Relaxed structures from a DFT study of these cases:
- interstitial H in V (Im-3m)
- a neutral V vacancy in V (Im-3m)
- H trapped at a vacancy in V (Im-3m)
- H migration by the interstitial mechanism in V (Im-3m)

They can include metastable forms, forms that only their symmetry keeps from distorting, and reference structures, such as a clean host or a free molecule. Many lattices were held, and may come from another functional. Learned potentials proposed many of the starting structures, and made any amorphous part.

A supercell (1 H and 108 V atoms), relaxed in r2SCAN:
109
Lattice="8.9551 -8.9551 0 0 8.9551 -8.9551 8.9551 0 8.9551" pbc="T T T"
V 2.986 5.968 -8.951
V 4.474 4.479 -7.464
V 1.494 7.451 -7.459
V 7.383 1.494 -7.414
V 5.957 2.987 -5.961
V 2.984 5.966 -5.969
V 3.001 8.947 -5.957
V 8.958 -0.021 -5.94
V 8.956 3.005 -5.94
V 7.469 -1.496 -4.475
V 10.443 -1.499 -4.472
V 4.475 1.492 -4.471
V 7.465 1.491 -4.474
V 10.449 1.491 -4.471
V 1.491 4.474 -4.478
V 4.479 4.473 -4.475
V 7.468 4.48 -4.474
V 4.478 7.46 -4.473
V 8.954 -2.982 -2.989
V 11.939 -2.989 -2.98
V 2.988 0.006 -2.987
V 5.973 0.001 -2.982
V 8.957 -0.001 -2.981
V 11.941 -0.001 -2.98
V 2.989 2.977 -2.985
V 5.973 2.982 -2.98
V 8.957 2.985 -2.981
V 11.938 2.985 -2.983
V 5.972 5.97 -2.982
V 7.455 -4.462 -1.503
V 10.449 -4.466 -1.5
V 4.478 -1.491 -1.489
V 7.462 -1.488 -1.491
V 10.448 -1.49 -1.489
V 13.433 -1.493 -1.487
V 1.513 1.493 -1.518
V 4.482 1.491 -1.49
V 7.463 1.492 -1.493
V 10.451 1.493 -1.494
V 13.43 1.493 -1.492
V 4.479 4.475 -1.486
V 7.463 4.474 -1.49
V 10.447 4.475 -1.49
V 7.461 7.45 -1.499
V 8.953 -5.893 -0.047
V 5.965 -2.982 0.002
V 8.952 -2.975 -0.002
V 11.941 -2.984 0.003
V 14.923 -2.988 0.004
V 2.997 -0.001 0.004
V 5.973 -0.001 0
V 8.957 0 0
V 11.939 0 -0.001
V 14.916 0.001 0.002
V 2.996 2.984 0.003
V 5.974 2.985 0
V 8.956 2.986 -0.001
V 11.938 2.986 0
V 14.914 2.987 -0.001
V 8.956 5.961 0
V 8.958 8.88 -0.045
H 8.957 -7.461 0.757
V 10.531 -7.465 1.545
V 7.46 -4.467 1.49
V 10.444 -4.468 1.491
V 13.433 -4.476 1.491
V 4.48 -1.497 1.493
V 7.46 -1.491 1.494
V 10.447 -1.49 1.494
V 13.429 -1.495 1.491
V 16.419 -1.502 1.493
V 4.489 1.49 1.496
V 7.463 1.493 1.494
V 10.449 1.493 1.495
V 13.424 1.493 1.494
V 7.461 4.476 1.495
V 10.447 4.475 1.494
V 11.952 -5.968 2.995
V 5.969 -2.986 2.983
V 8.952 -2.983 2.984
V 11.936 -2.983 2.981
V 14.923 -2.986 2.981
V 5.974 -0.001 2.985
V 8.954 -0.001 2.987
V 11.936 0 2.984
V 14.912 -0.002 2.994
V 5.972 2.984 2.983
V 8.955 2.987 2.988
V 11.937 2.984 2.984
V 8.954 5.967 2.987
V 13.437 -7.465 4.484
V 10.439 -4.474 4.48
V 13.428 -4.479 4.475
V 16.416 -4.478 4.474
V 7.463 -1.491 4.476
V 10.444 -1.49 4.474
V 13.432 -1.491 4.477
V 7.462 1.493 4.475
V 10.448 1.493 4.476
V 14.924 -8.949 5.97
V 14.92 -5.975 5.967
V 8.955 -2.988 5.965
V 11.936 -2.983 5.97
V 14.923 -2.984 5.968
V 8.955 0.002 5.968
V 8.954 2.985 5.967
V 16.396 -7.46 7.437
V 13.429 -4.476 7.464
V 10.45 -1.504 7.456

A supercell (1 H and 107 V atoms), relaxed in r2SCAN:
108
Lattice="8.9551 -8.9551 0 0 8.9551 -8.9551 8.9551 0 8.9551" pbc="T T T"
V 7.52 1.419 -7.526
V 4.481 4.474 -7.464
V 1.423 7.529 -7.533
V 2.987 2.981 -5.969
V 5.979 2.966 -5.976
V 0.002 5.99 -5.989
V 2.979 5.969 -5.976
V 5.97 5.966 -5.969
V 2.968 8.946 -5.987
V 8.954 0.002 -5.874
V 7.451 -1.507 -4.489
V 10.46 -1.51 -4.49
V 4.479 1.482 -4.477
V 7.451 1.502 -4.489
V 10.462 1.501 -4.491
V 1.492 4.474 -4.474
V 4.48 4.467 -4.475
V 7.465 4.476 -4.477
V 4.481 7.455 -4.475
V 8.955 -2.981 -2.986
V 5.971 -0.003 -2.985
V 8.957 0.002 -2.985
V 11.94 -0.005 -2.983
V 2.98 2.965 -2.977
V 5.97 2.983 -2.986
V 8.956 2.99 -2.987
V 2.986 5.966 -2.985
V 5.983 5.97 -2.973
V 5.99 8.952 -2.966
V 7.455 -4.479 -1.502
V 10.455 -4.479 -1.5
V 4.467 -1.508 -1.505
V 7.463 -1.482 -1.493
V 10.447 -1.486 -1.488
V 13.446 -1.509 -1.502
V 4.466 1.501 -1.506
V 7.466 1.493 -1.49
V 10.445 1.496 -1.493
V 13.449 1.501 -1.507
V 4.478 4.475 -1.49
V 7.454 4.492 -1.502
V 10.46 4.492 -1.504
V 1.43 1.418 -1.435
V 7.541 7.546 -1.416
H 8.953 -7.663 -0.004
V 8.956 -5.874 0.001
V 2.967 -2.966 0.002
V 5.97 -2.981 -0.001
V 8.953 -2.964 -0.003
V 11.94 -2.983 -0.001
V 14.95 -2.96 0.002
V 3.082 0.001 -0.002
V 5.971 0.002 0.001
V 8.955 0.013 -0.001
V 11.941 0.003 -0.002
V 14.831 -0.002 0.003
V 2.97 2.967 0
V 5.968 2.99 0
V 8.956 2.992 0.001
V 11.942 2.988 0
V 8.956 5.891 0
V 10.39 -7.544 1.434
V 16.5 -1.422 1.422
V 7.456 -4.478 1.499
V 10.452 -4.476 1.497
V 13.43 -4.48 1.491
V 4.466 -1.51 1.504
V 7.467 -1.485 1.491
V 10.442 -1.482 1.487
V 13.441 -1.509 1.502
V 4.464 1.5 1.506
V 7.463 1.497 1.489
V 10.448 1.492 1.492
V 13.447 1.5 1.506
V 7.451 4.493 1.504
V 10.461 4.494 1.505
V 8.956 -5.988 2.97
V 11.931 -5.989 2.976
V 8.955 -2.982 2.985
V 11.94 -2.989 2.984
V 14.931 -2.983 2.975
V 5.973 -0.005 2.984
V 8.954 0.004 2.984
V 11.939 -0.005 2.983
V 14.946 -0.006 2.964
V 5.968 2.982 2.986
V 8.955 2.988 2.986
V 13.432 -7.474 4.476
V 10.446 -4.479 4.475
V 13.431 -4.485 4.475
V 16.419 -4.478 4.476
V 7.454 -1.508 4.49
V 10.458 -1.509 4.485
V 13.432 -1.498 4.476
V 7.449 1.502 4.492
V 10.462 1.5 4.491
V 8.96 -0.002 5.874
V 11.943 -5.973 5.968
V 14.933 -5.987 5.977
V 8.957 -2.961 5.994
V 11.931 -2.984 5.976
V 14.925 -2.989 5.969
V 11.92 -0.006 5.99
V 8.955 2.97 5.982
V 16.474 -7.533 7.518
V 13.432 -4.479 7.464
V 10.379 -1.423 7.543
V 14.938 -5.985 8.954
